Relaxed structures from a DFT study of the gas-phase addition MoOCl4 + SiH4 → MoH(SiH3O)Cl4

They can include metastable forms and fragments. Learned potentials proposed many of the starting structures.

A free molecule (4 Cl, 4 H, 1 Mo, 1 O and 1 Si atoms, singlet), relaxed in ωB97X-D3(BJ):
11
pbc="F F F"
Mo -0.776 -1.044 -0.046
Cl -2.374 -1.438 1.506
Cl 0.641 -2.243 -1.295
Cl 0.625 -0.441 1.801
Cl -2.422 -1.276 -1.59
H -0.157 -2.218 0.886
O -0.275 0.636 -0.516
Si 0.953 1.759 -0.206
H 2.272 1.095 -0.209
H 0.673 2.501 1.039
H 0.84 2.668 -1.372
